Relaxed point defects in Mo7S14Sb8 (P3)

Each is one defect in a periodic cell, named by the atoms that it adds and removes. Nearby atoms may have rearranged, and its site needn't be the most stable one. Unless it was free, the lattice is the bulk crystal's, which may come from another functional.

One interstitial Sb atom (Mo21S42Sb25, charge -2, atomic moments summing to 0.5 μB), loosely relaxed in r2SCAN+rVV10:
88
Lattice="8.3551 0 -11.6907 -4.1776 7.2358 -11.6907 4.1776 7.2358 11.6907" pbc="T T T"
Sb 4.372 7.287 -17.203
Sb 4.248 10.14 -16.368
Sb 6.693 5.792 -16.215
S 5.93 2.769 -13.314
S 2.945 3.804 -13.304
S 5.322 5.879 -13.265
S 2.373 6.908 -13.284
S -0.634 7.931 -13.319
S 7.724 7.926 -13.299
S 4.739 8.951 -13.265
S 7.105 11.036 -13.308
Mo 7.723 3.107 -11.759
Mo -1.238 6.208 -11.752
Mo 1.163 8.286 -11.759
Mo 4.74 4.147 -11.736
Mo 1.749 5.183 -11.737
Mo 7.126 6.211 -11.725
Mo 4.142 7.246 -11.686
Mo 6.527 9.311 -11.731
Mo 3.549 10.351 -11.723
Mo 5.933 12.421 -11.725
S 5.937 2.763 -10.18
S 2.953 3.809 -10.181
S -0.045 4.848 -10.165
S 8.319 4.822 -10.162
S 2.329 6.908 -10.157
S -0.639 7.934 -10.186
S 7.715 7.938 -10.168
S 1.75 9.991 -10.183
S 7.148 11.042 -10.192
S 4.147 12.073 -10.152
S 5.344 5.853 -10.145
S 4.744 8.98 -10.141
Sb -2.316 7.648 -7.751
Sb 4.154 7.187 -6.685
Sb 8.596 7.186 -6.744
Sb 6.272 10.762 -6.695
Sb 2.185 3.566 -6.604
Sb 6.387 3.63 -6.588
Sb 2.098 10.888 -6.619
Sb 0.197 7.226 -6.223
Sb 6.378 6.155 -5.181
Sb 8.458 9.619 -5.177
Sb 2.235 13.376 -5.16
Sb -0.016 2.378 -5.148
Sb 4.178 9.602 -5.09
Sb 4.28 2.367 -5.046
Sb 10.57 6.046 -5.012
Sb 0.072 9.811 -4.858
Sb 6.074 12.967 -4.874
Sb 2.551 5.764 -4.785
S 0.568 1.725 -1.623
S 5.951 2.78 -1.62
S 2.95 3.806 -1.607
S -0.025 4.839 -1.605
S 8.316 4.846 -1.594
S 5.328 5.879 -1.589
S 2.359 6.91 -1.581
S 10.703 6.907 -1.596
S 7.719 7.929 -1.605
S 4.744 8.955 -1.577
S 1.776 9.984 -1.617
S 4.145 12.064 -1.619
S 1.149 13.103 -1.634
Mo 2.341 2.069 -0.051
Mo 12.502 7.253 -0.05
Mo 0.563 11.372 -0.086
Mo 4.746 4.146 -0.046
Mo 1.759 5.178 -0.03
Mo 7.122 6.217 -0.024
Mo 4.143 7.246 -0.008
Mo 1.155 8.279 -0.032
Mo 9.514 8.283 -0.043
Mo 6.531 9.317 -0.04
Mo 3.548 10.352 -0.034
S 0.561 1.729 1.523
S 2.957 3.789 1.516
S 5.336 5.855 1.545
S 2.343 6.901 1.544
S 10.715 6.909 1.53
S 7.722 7.948 1.521
S 4.742 8.982 1.541
S 1.747 10.009 1.514
S 1.154 13.094 1.498
Sb 4.211 7.198 4.961
Sb 8.611 7.205 4.993
Sb 2.16 11.084 5.045
Sb 2.132 3.44 5.083

One interstitial S atom (Mo21S43Sb24, charge -2), relaxed in r2SCAN+rVV10:
88
Lattice="8.3551 0 -11.6907 -4.1776 7.2358 -11.6907 4.1776 7.2358 11.6907" pbc="T T T"
Sb 4.292 7.237 -18.395
Sb 2.22 6.023 -16.8
Sb 4.123 9.664 -16.805
Sb 6.314 6.098 -16.698
S 5.969 2.747 -13.286
S 2.977 3.776 -13.307
S 5.354 5.854 -13.269
S 2.386 6.898 -13.297
S -0.612 7.912 -13.302
S 7.744 7.912 -13.286
S 4.77 8.943 -13.274
S 1.797 9.989 -13.318
S 7.151 11.03 -13.281
Mo 1.779 5.163 -11.761
Mo 7.751 3.096 -11.715
Mo 4.766 4.128 -11.729
Mo -1.206 6.2 -11.726
Mo 7.143 6.196 -11.713
Mo 4.159 7.229 -11.709
Mo 1.187 8.269 -11.739
Mo 6.553 9.3 -11.726
Mo 3.572 10.333 -11.724
Mo 5.958 12.4 -11.702
S 5.952 2.75 -10.161
S 2.972 3.797 -10.184
S 0 4.821 -10.172
S 8.347 4.821 -10.154
S 2.357 6.872 -10.18
S -0.604 7.932 -10.174
S 7.735 7.925 -10.16
S 1.759 9.999 -10.197
S 7.155 11.015 -10.152
S 5.35 5.846 -10.147
S 4.757 8.956 -10.149
S 4.161 12.049 -10.142
S 2.488 8.573 -7.797
Sb 2.108 3.615 -6.626
Sb 6.25 3.813 -6.567
Sb 0.179 7.267 -6.647
Sb 6.216 10.769 -6.553
Sb 2.127 10.893 -6.569
Sb 8.414 7.209 -6.531
Sb 4.229 7.363 -6.313
Sb -0.047 2.43 -5.116
Sb 10.563 5.99 -5.072
Sb 4.213 2.426 -5.046
Sb 0 9.649 -5.009
Sb 8.401 9.671 -5.012
Sb 2.082 5.959 -4.928
Sb 4.134 9.85 -4.782
Sb 2.197 13.495 -4.818
Sb 6.592 5.962 -4.692
S 0.582 1.702 -1.579
S 2.954 3.793 -1.626
S -0.019 4.821 -1.598
S 8.355 4.822 -1.591
S 5.355 5.873 -1.593
S 2.388 6.901 -1.572
S 10.739 6.891 -1.565
S 7.75 7.908 -1.598
S 4.768 8.932 -1.573
S 1.778 9.986 -1.597
S 4.153 12.053 -1.616
S 1.165 13.089 -1.572
Mo 4.761 4.133 -0.081
Mo 2.378 2.065 -0.047
Mo 1.775 5.169 -0.038
Mo 7.154 6.19 -0.029
Mo 4.166 7.235 0.004
Mo 12.523 7.233 0.002
Mo 1.178 8.263 -0.028
Mo 9.537 8.265 -0.026
Mo 6.552 9.296 -0.033
Mo 3.571 10.329 -0.037
Mo 0.588 11.362 -0.019
S 0.6 1.73 1.545
S 2.99 3.792 1.499
S 5.36 5.828 1.531
S 7.738 7.923 1.526
S 4.767 8.965 1.549
S 1.785 9.976 1.527
S 1.195 13.083 1.548
S 2.365 6.882 1.551
S 10.723 6.89 1.558
Sb 2.097 3.576 5.043
Sb 2.052 10.969 5.049
Sb 4.344 7.198 5.081
Sb 8.418 7.22 5.098

Mo in place of one Sb atom (Mo22S42Sb23, charge +1), loosely relaxed in r2SCAN+rVV10:
87
Lattice="8.3551 0 -11.6907 -4.1776 7.2358 -11.6907 4.1776 7.2358 11.6907" pbc="T T T"
Sb 3.476 7.621 -18.45
Sb 1.751 6.2 -16.615
S 6.115 2.654 -13.207
S 3.103 3.712 -13.197
S 5.501 5.758 -13.226
S 2.509 6.798 -13.157
S 4.902 8.851 -13.222
S 1.907 9.87 -13.173
S 7.307 10.939 -13.227
S -0.47 7.821 -13.101
Mo 4.911 4.038 -11.654
Mo 7.295 6.101 -11.666
Mo 6.705 9.204 -11.682
Mo 6.103 12.3 -11.658
Mo 7.893 3 -11.623
Mo 1.919 5.068 -11.609
Mo -1.067 6.097 -11.552
Mo -4.043 7.133 -11.593
Mo 4.32 7.134 -11.639
Mo 1.335 8.163 -11.573
Mo 3.72 10.235 -11.647
S 6.089 2.648 -10.089
S 3.137 3.679 -10.078
S 8.469 4.741 -10.073
S 5.517 5.757 -10.086
S 2.548 6.777 -10.054
S 7.895 7.831 -10.131
S 4.934 8.869 -10.102
S 1.957 9.891 -10.05
S 7.295 10.911 -10.099
S 4.315 11.963 -10.09
S 6.668 14.008 -10.079
S 0.131 4.69 -10.039
S -0.453 7.833 -9.913
Mo -0.366 8.037 -7.365
Sb 1.71 3.572 -6.776
Sb 4.116 7.581 -6.844
Sb 10.035 3.728 -6.739
Sb 10.093 10.889 -6.74
Sb 1.783 11.145 -6.736
Sb 5.926 3.923 -6.592
Sb 1.455 6.452 -6.619
Sb 5.931 11.076 -6.613
Sb -2.208 6.523 -6.533
Sb 8.014 7.462 -6.53
Sb -0.305 9.751 -5.247
Sb 10.119 6.106 -5.051
Sb 3.786 9.869 -5.104
Sb -0.37 2.707 -4.968
Sb 3.836 2.73 -4.986
Sb 7.99 2.654 -5.01
Sb 5.887 6.306 -4.953
Sb 8.016 9.917 -4.972
S -0.463 7.815 -1.558
S 0.762 1.614 -1.457
S 0.147 4.708 -1.509
S 8.484 4.719 -1.528
S 5.496 5.727 -1.485
S 2.528 6.761 -1.533
S 10.906 6.797 -1.505
S 7.893 7.82 -1.535
S 4.906 8.854 -1.524
S 1.932 9.902 -1.537
S 4.295 11.986 -1.477
S 1.347 13.008 -1.452
S 3.119 3.668 -1.45
Mo 7.295 6.101 0.041
Mo 4.307 7.131 0.044
Mo 1.329 8.161 0.004
Mo 9.682 8.166 0.037
Mo 6.698 9.204 0.032
Mo 3.716 10.231 0.046
Mo 0.733 11.263 0.05
Mo 2.524 1.973 0.141
Mo 4.915 4.029 0.094
Mo 1.923 5.067 0.072
S 5.511 5.777 1.627
S 2.508 6.804 1.604
S 7.888 7.828 1.585
S 4.915 8.849 1.597
S 1.921 9.858 1.58
S 0.709 1.632 1.665
S 3.13 3.723 1.663
S 1.302 12.964 1.658
Sb 3.826 7.504 5.138
Sb 8.054 7.484 5.187
Sb 5.913 6.24 6.696

Mo in place of one Sb atom (Mo22S42Sb23, charge -1), relaxed in r2SCAN+rVV10:
87
Lattice="8.3551 0 -11.6907 -4.1776 7.2358 -11.6907 4.1776 7.2358 11.6907" pbc="T T T"
Mo 4.164 7.234 -23.122
Mo 4.188 7.229 -20.085
Sb 6.012 6.363 -17.977
Sb 4.063 9.207 -17.951
Sb 2.584 6.099 -17.943
S 5.979 2.744 -13.155
S 2.974 3.794 -13.19
S 5.369 5.847 -13.199
S 2.364 6.886 -13.201
S -0.629 7.908 -13.167
S 7.737 7.923 -13.194
S 4.763 8.972 -13.198
S 1.784 9.987 -13.194
S 7.138 11.052 -13.162
Mo 4.77 4.136 -11.618
Mo 1.778 5.172 -11.624
Mo -1.216 6.227 -11.562
Mo 7.146 6.201 -11.623
Mo 4.165 7.235 -11.647
Mo 1.176 8.261 -11.624
Mo 6.546 9.308 -11.621
Mo 3.567 10.334 -11.62
Mo 7.726 3.076 -11.55
Mo 5.979 12.4 -11.548
S 2.978 3.799 -10.069
S 5.353 5.867 -10.069
S 2.384 6.892 -10.071
S 7.736 7.93 -10.072
S 4.754 8.948 -10.068
S 1.772 9.98 -10.073
S 5.929 2.754 -10.017
S 0.001 4.819 -10.04
S 8.341 4.84 -10.037
S -0.606 7.948 -10.03
S 7.17 11.005 -10.028
S 4.151 12.047 -10.03
S -2.98 5.802 -9.856
S 8.978 1.756 -9.847
S 6.508 14.138 -9.836
Sb 6.126 3.866 -6.882
Sb 0.338 7.248 -6.949
Sb 6.18 10.561 -6.897
Sb 2.03 3.557 -6.584
Sb 8.501 7.192 -6.575
Sb 2.132 10.952 -6.609
Sb 4.238 7.218 -6.495
Sb -0.026 9.574 -5.254
Sb 4.288 2.378 -5.215
Sb 8.372 9.733 -5.2
Sb 2.08 5.978 -5.007
Sb 6.393 6.034 -4.963
Sb 4.17 9.709 -4.99
Sb -0.066 2.524 -4.903
Sb 10.452 5.902 -4.891
Sb 2.286 13.286 -4.902
S 2.966 3.784 -1.5
S -0.013 4.787 -1.463
S 8.369 4.841 -1.458
S 5.366 5.869 -1.477
S 2.382 6.883 -1.481
S 7.756 7.923 -1.482
S 4.756 8.954 -1.477
S 1.777 10 -1.502
S 4.138 12.072 -1.468
S 0.566 1.67 -1.367
S 10.775 6.904 -1.359
S 1.143 13.133 -1.377
Mo 2.395 2.06 0.086
Mo 4.771 4.135 0.054
Mo 1.783 5.163 0.079
Mo 7.151 6.21 0.089
Mo 4.164 7.237 0.088
Mo 1.176 8.262 0.054
Mo 9.528 8.291 0.106
Mo 6.544 9.311 0.064
Mo 3.56 10.335 0.078
Mo 0.566 11.355 0.085
S 3.003 3.799 1.612
S 5.357 5.852 1.646
S 2.367 6.891 1.642
S 7.715 7.949 1.629
S 4.757 8.965 1.647
S 1.766 9.961 1.608
Sb 2.157 3.721 4.865
Sb 8.312 7.208 4.862
Sb 2.191 10.752 4.851
Sb 4.239 7.232 5.334

Mo in place of one Sb atom (Mo22S42Sb23, charge -3), loosely relaxed in r2SCAN+rVV10:
87
Lattice="8.3551 0 -11.6907 -4.1776 7.2358 -11.6907 4.1776 7.2358 11.6907" pbc="T T T"
Mo 4.179 7.237 -23.054
Mo 4.182 7.228 -20.155
Sb 2.555 6.183 -17.899
Sb 5.904 6.33 -17.915
Sb 4.092 9.15 -17.883
S 5.983 2.759 -13.187
S 2.982 3.801 -13.209
S 5.378 5.855 -13.214
S 2.377 6.893 -13.214
S -0.606 7.921 -13.186
S 7.752 7.924 -13.208
S 4.774 8.974 -13.212
S 1.796 9.994 -13.209
S 7.157 11.042 -13.189
Mo 4.177 7.24 -11.661
Mo 7.711 3.073 -11.58
Mo 4.777 4.142 -11.637
Mo 1.791 5.177 -11.639
Mo 7.157 6.207 -11.638
Mo -1.195 6.26 -11.585
Mo 1.193 8.27 -11.635
Mo 6.559 9.31 -11.637
Mo 3.58 10.338 -11.637
Mo 6.014 12.383 -11.582
S 2.989 3.8 -10.083
S 0.01 4.831 -10.061
S 8.344 4.836 -10.059
S 5.365 5.869 -10.083
S 2.396 6.895 -10.083
S 7.747 7.934 -10.087
S 4.766 8.954 -10.08
S 1.788 9.987 -10.082
S 4.175 12.052 -10.057
S 5.93 2.756 -10.031
S -0.586 7.961 -10.03
S 7.186 11.003 -10.033
S 8.985 1.808 -9.773
S -2.922 5.776 -9.773
S 6.473 14.116 -9.782
Sb 6.15 3.788 -6.883
Sb 0.242 7.215 -6.918
Sb 6.172 10.631 -6.89
Sb 1.985 3.548 -6.569
Sb 8.466 7.173 -6.559
Sb 2.093 10.948 -6.572
Sb 4.185 7.209 -6.489
Sb 4.251 2.358 -5.22
Sb -0.06 9.555 -5.225
Sb 8.334 9.723 -5.196
Sb 2.038 5.97 -5.002
Sb 6.347 5.996 -4.994
Sb 4.165 9.706 -5.004
Sb 10.406 5.895 -4.855
Sb -0.08 2.524 -4.841
Sb 2.248 13.257 -4.833
S 2.972 3.783 -1.504
S -0.002 4.788 -1.476
S 8.387 4.846 -1.475
S 5.375 5.873 -1.489
S 2.395 6.887 -1.492
S 7.776 7.923 -1.502
S 4.767 8.958 -1.49
S 1.788 10.012 -1.512
S 4.146 12.082 -1.48
S 10.83 6.913 -1.352
S 1.135 13.166 -1.353
S 0.57 1.639 -1.347
Mo 4.783 4.14 0.044
Mo 1.189 8.265 0.042
Mo 6.559 9.315 0.045
Mo 2.417 2.045 0.074
Mo 1.793 5.168 0.071
Mo 7.165 6.213 0.074
Mo 4.176 7.241 0.078
Mo 9.555 8.314 0.073
Mo 3.573 10.341 0.068
Mo 0.558 11.362 0.068
S 3.011 3.798 1.599
S 5.373 5.857 1.634
S 2.379 6.897 1.633
S 7.743 7.955 1.602
S 4.775 8.969 1.633
S 1.774 9.973 1.592
Sb 2.129 3.717 4.902
Sb 8.23 7.174 4.882
Sb 2.182 10.735 4.893
Sb 4.21 7.226 5.416

Mo in place of one Sb atom (Mo22S42Sb23, charge -2, atomic moments summing to 0.9 μB), relaxed in r2SCAN+rVV10:
87
Lattice="8.3551 0 -11.6907 -4.1776 7.2358 -11.6907 4.1776 7.2358 11.6907" pbc="T T T"
Mo 4.168 7.234 -23.109
Mo 4.186 7.228 -20.092
Sb 2.574 6.157 -17.89
Sb 5.966 6.339 -17.938
Sb 4.094 9.183 -17.902
S 5.977 2.748 -13.173
S 2.974 3.795 -13.201
S 5.37 5.849 -13.206
S 2.367 6.888 -13.209
S -0.624 7.912 -13.181
S 7.741 7.922 -13.201
S 4.766 8.971 -13.205
S 1.787 9.989 -13.203
S 7.144 11.047 -13.178
Mo 4.167 7.236 -11.654
Mo 7.716 3.073 -11.567
Mo 4.77 4.136 -11.629
Mo 1.781 5.173 -11.634
Mo -1.21 6.238 -11.577
Mo 7.148 6.203 -11.631
Mo 1.179 8.263 -11.633
Mo 6.55 9.309 -11.63
Mo 3.57 10.335 -11.629
Mo 5.991 12.393 -11.567
S 2.979 3.798 -10.079
S 0.002 4.825 -10.051
S 5.355 5.866 -10.077
S 2.386 6.892 -10.079
S 7.737 7.93 -10.079
S 4.758 8.95 -10.075
S 1.776 9.981 -10.08
S 5.926 2.751 -10.028
S 8.337 4.835 -10.048
S -0.602 7.953 -10.036
S 7.175 11.005 -10.035
S 4.16 12.047 -10.043
S 8.975 1.771 -9.825
S -2.958 5.795 -9.833
S 6.496 14.125 -9.819
Sb 6.14 3.829 -6.875
Sb 0.304 7.239 -6.932
Sb 6.185 10.606 -6.886
Sb 2.033 3.553 -6.566
Sb 8.488 7.194 -6.567
Sb 2.121 10.95 -6.591
Sb 4.222 7.221 -6.495
Sb 4.286 2.374 -5.19
Sb -0.03 9.57 -5.228
Sb 8.365 9.735 -5.19
Sb 2.066 5.983 -4.995
Sb 6.38 6.02 -4.97
Sb 4.175 9.715 -4.989
Sb -0.058 2.528 -4.866
Sb 10.434 5.906 -4.869
Sb 2.275 13.266 -4.862
S 2.966 3.784 -1.506
S -0.013 4.787 -1.472
S 8.374 4.841 -1.469
S 5.367 5.87 -1.484
S 2.384 6.883 -1.486
S 7.761 7.922 -1.494
S 4.757 8.954 -1.484
S 1.779 10.003 -1.509
S 4.139 12.074 -1.478
S 0.564 1.658 -1.365
S 10.794 6.906 -1.361
S 1.137 13.144 -1.374
Mo 4.773 4.135 0.047
Mo 1.179 8.262 0.048
Mo 2.4 2.054 0.076
Mo 1.783 5.162 0.073
Mo 7.156 6.21 0.079
Mo 4.166 7.237 0.083
Mo 9.535 8.297 0.087
Mo 6.548 9.311 0.054
Mo 3.562 10.337 0.071
Mo 0.561 11.357 0.073
S 3.003 3.795 1.603
S 5.363 5.852 1.638
S 2.368 6.89 1.637
S 7.724 7.95 1.615
S 4.761 8.966 1.639
S 1.766 9.966 1.6
Sb 2.164 3.727 4.88
Sb 8.274 7.209 4.882
Sb 2.201 10.732 4.867
Sb 4.238 7.231 5.367

Mo in place of one S atom (Mo22S41Sb24, charge +2), loosely relaxed in r2SCAN+rVV10:
87
Lattice="8.3551 0 -11.6907 -4.1776 7.2358 -11.6907 4.1776 7.2358 11.6907" pbc="T T T"
Sb 4.171 7.528 -17.925
Sb 2.04 6.085 -16.659
Sb 6.35 6.18 -16.638
Sb 4.164 10.053 -16.419
S 5.969 2.696 -13.259
S 5.361 5.81 -13.267
S 2.402 6.849 -13.291
S -0.591 7.884 -13.321
S 7.739 7.864 -13.283
S 4.764 8.911 -13.261
S 1.873 10.001 -13.304
S 6.925 11.004 -13.282
Mo 1.78 5.112 -11.765
Mo -1.204 6.147 -11.763
Mo 1.21 8.229 -11.761
Mo 7.756 3.048 -11.704
Mo 4.767 4.082 -11.729
Mo 7.158 6.142 -11.716
Mo 4.165 7.183 -11.704
Mo 6.533 9.224 -11.705
Mo 3.651 10.354 -11.723
Mo 8.346 14.397 -11.678
Mo 5.97 12.389 -11.542
S 2.959 3.723 -10.21
S -0.009 4.768 -10.203
S 8.365 4.774 -10.15
S 2.358 6.832 -10.176
S -0.588 7.873 -10.211
S 7.758 7.86 -10.165
S 1.832 9.94 -10.204
S 5.962 2.743 -10.136
S 5.358 5.803 -10.15
S 4.757 8.917 -10.146
S 7.189 10.921 -10.108
S 4.18 12.011 -10.074
Sb 2.075 3.673 -6.626
Sb 4.165 7.321 -6.6
Sb 8.384 7.294 -6.628
Sb 0.036 7.377 -6.603
Sb 6.229 10.941 -6.605
Sb 2.008 11.014 -6.606
Sb 6.296 3.776 -6.536
Sb 8.344 9.732 -5.072
Sb -0.043 2.609 -4.964
Sb 4.173 2.563 -4.989
Sb 2.088 6.088 -5.029
Sb 6.273 6.207 -4.999
Sb -0.018 9.772 -4.96
Sb 4.092 9.761 -5.048
Sb 2.127 13.385 -4.953
Sb 10.243 5.996 -4.866
Mo 9.022 5.176 -2.132
S 0.575 1.644 -1.563
S 2.991 3.75 -1.605
S -0.001 4.764 -1.59
S 5.433 5.789 -1.559
S 2.4 6.841 -1.578
S 7.863 7.712 -1.643
S 4.776 8.877 -1.612
S 1.749 9.951 -1.611
S 7.169 10.954 -1.626
S 4.168 12.006 -1.642
S 1.148 13.048 -1.594
S 10.638 6.843 -1.534
Mo 2.391 2.016 -0.056
Mo 6.567 9.22 -0.078
Mo 3.572 10.283 -0.076
Mo 0.547 11.339 -0.053
Mo 4.796 4.077 -0.047
Mo 1.795 5.116 -0.032
Mo 7.239 6.124 0.002
Mo 4.193 7.177 -0.024
Mo 1.182 8.216 -0.044
Mo 9.531 8.238 0.037
S 0.619 1.67 1.54
S 3.006 3.731 1.508
S 5.389 5.787 1.536
S 2.391 6.846 1.53
S 7.723 7.881 1.533
S 4.779 8.92 1.501
S 1.781 9.952 1.485
S 1.203 13.019 1.527
S 10.756 6.902 1.649
Sb 2.033 3.684 5.14
Sb 8.369 7.379 5.129
Sb 2.059 11.04 5.091
Sb 4.05 7.299 5.367

Mo in place of one S atom (Mo22S41Sb24, charge -2), loosely relaxed in r2SCAN+rVV10:
87
Lattice="8.3551 0 -11.6907 -4.1776 7.2358 -11.6907 4.1776 7.2358 11.6907" pbc="T T T"
Sb 4.423 6.981 -18.011
Sb 2.292 5.654 -16.577
Sb 6.589 5.737 -16.562
Sb 4.394 9.29 -16.252
Mo 3.9 8.969 -13.625
S 5.908 2.871 -13.281
S 2.926 3.902 -13.273
S 2.421 7.092 -13.307
S -0.663 8.025 -13.299
S 7.565 8.042 -13.319
S 6.98 11.092 -13.32
S 5.285 6.011 -13.239
Mo -1.282 6.294 -11.753
Mo 8.28 0.111 -11.713
Mo 7.693 3.208 -11.71
Mo 4.733 4.245 -11.702
Mo 1.701 5.288 -11.738
Mo 7.094 6.305 -11.724
Mo 1.131 8.381 -11.725
Mo 6.369 9.399 -11.749
Mo 5.898 12.529 -11.715
Mo 4.09 7.26 -11.574
Mo 3.444 10.519 -11.578
S 2.908 3.924 -10.167
S -0.09 4.921 -10.189
S 8.304 4.936 -10.159
S -0.68 8.015 -10.185
S 7.639 8.068 -10.204
S 7.068 11.101 -10.207
S 8.896 1.83 -10.15
S 5.907 2.859 -10.142
S 5.378 5.915 -10.082
S 2.251 6.979 -10.107
S 4.653 9.063 -10.113
S 1.634 10.088 -10.11
S 4.153 12.241 -10.07
Sb 4.425 6.936 -6.692
Sb 2.302 10.641 -6.674
Sb 2.371 3.265 -6.645
Sb 8.646 6.945 -6.611
Sb 0.238 6.958 -6.581
Sb 6.497 10.564 -6.62
Sb 4.502 14.224 -6.54
Sb 6.598 3.331 -6.407
Sb -1.938 10.484 -6.401
Sb 0.214 2.129 -5.08
Sb 2.367 5.698 -5.07
Sb 4.354 9.363 -5.101
Sb 10.695 5.739 -4.95
Sb 6.51 5.845 -4.995
Sb 0.309 9.385 -4.98
Sb 8.607 9.379 -5.029
Sb 2.338 13.024 -5.029
Sb 4.421 2.164 -4.921
S 0.53 1.828 -1.571
S 5.978 2.844 -1.608
S 2.917 3.897 -1.615
S -0.069 4.924 -1.602
S 8.292 4.889 -1.55
S 5.307 5.979 -1.557
S 2.305 7.012 -1.607
S 10.663 7.023 -1.579
S 7.688 8.03 -1.573
S 4.715 9.057 -1.576
S 1.703 10.1 -1.643
S 4.111 12.169 -1.63
S 1.082 13.205 -1.615
Mo 1.076 8.389 -0.077
Mo 3.493 10.446 -0.06
Mo 0.488 11.462 -0.081
Mo 2.322 2.18 -0.038
Mo 4.685 4.239 -0.036
Mo 1.718 5.281 -0.049
Mo 7.112 6.328 0.005
Mo 4.089 7.353 -0.019
Mo 9.478 8.391 -0.013
Mo 6.49 9.423 -0.016
S 2.905 3.914 1.521
S 5.286 5.965 1.538
S 2.272 7.024 1.511
S 10.682 7.01 1.55
S 4.677 9.085 1.536
S 1.68 10.095 1.472
S 1.109 13.164 1.505
S 7.679 8.067 1.553
Sb 4.381 6.917 5.053
Sb 2.323 10.659 5.076

Mo in place of one S atom (Mo22S41Sb24, charge -4), loosely relaxed in r2SCAN+rVV10:
87
Lattice="8.3551 0 -11.6907 -4.1776 7.2358 -11.6907 4.1776 7.2358 11.6907" pbc="T T T"
Sb 4.169 7.689 -17.5
Sb 6.408 6.13 -16.565
Sb 2.052 5.994 -16.493
S 5.972 2.691 -13.309
S 5.341 5.811 -13.284
S -0.57 7.89 -13.301
S 7.748 7.85 -13.33
S 4.742 8.9 -13.255
S 7.053 10.988 -13.344
S 2.356 6.915 -13.224
Mo -1.218 6.134 -11.75
Mo 6.554 9.243 -11.767
Mo 5.865 12.341 -11.762
Mo 7.755 3.034 -11.742
Mo 4.777 4.074 -11.745
Mo 1.788 5.106 -11.739
Mo 7.157 6.135 -11.75
Mo 4.171 7.177 -11.689
Mo 3.563 10.307 -11.715
Mo 8.326 14.39 -11.742
Mo 1.126 8.195 -11.621
S 5.975 2.705 -10.173
S 2.988 3.731 -10.202
S -0.016 4.751 -10.192
S 8.358 4.762 -10.183
S 5.383 5.78 -10.159
S 7.752 7.873 -10.208
S 4.796 8.903 -10.15
S 1.798 9.902 -10.156
S 7.13 10.977 -10.236
S 6.54 14.032 -10.18
S 2.376 6.801 -10.12
S -0.668 7.822 -10.145
S 4.161 11.982 -10.122
Sb 2.117 3.688 -6.682
Sb 2.079 10.996 -6.685
Sb 0.065 7.301 -6.625
Sb 8.473 7.298 -6.604
Sb 4.158 7.399 -6.612
Sb 6.271 10.917 -6.593
Sb 6.34 3.715 -6.484
Sb -0.068 2.548 -5.161
Sb 2.147 6.078 -5.052
Sb 10.623 6.182 -5.088
Sb 2.092 13.476 -5.14
Sb 4.163 2.512 -4.993
Sb 0.055 9.737 -5.026
Sb 8.348 9.701 -4.998
Sb 4.113 9.806 -5.028
Sb 6.494 6.082 -4.872
Sb 8.409 3.336 -4.434
Mo 7.659 5.024 -2.256
S 6.23 3.089 -1.814
S 0.589 1.64 -1.605
S 3.014 3.706 -1.584
S 0.011 4.754 -1.619
S 2.432 6.818 -1.595
S 10.672 6.803 -1.609
S 7.801 7.69 -1.576
S 4.799 8.865 -1.596
S 1.787 9.926 -1.643
S 7.166 10.967 -1.627
S 4.179 12.004 -1.623
S 1.165 13.038 -1.632
S 5.451 5.755 -1.54
Mo 1.189 8.2 -0.076
Mo 6.596 9.23 -0.059
Mo 3.577 10.271 -0.071
Mo 0.566 11.31 -0.092
Mo 2.369 1.97 -0.036
Mo 4.822 4.037 -0.023
Mo 1.799 5.103 -0.046
Mo 4.174 7.18 0.007
Mo 9.56 8.209 -0.031
Mo 7.112 6.148 0.135
S 0.568 1.637 1.519
S 2.969 3.708 1.52
S 2.363 6.841 1.526
S 4.794 8.93 1.519
S 1.768 9.929 1.47
S 1.163 13.004 1.493
S 5.294 5.772 1.621
S 7.788 7.927 1.575
Sb 4.244 7.419 4.868
Sb 8.535 7.313 5.123
Sb 1.962 11.057 5.06
Sb 2.043 3.688 5.205
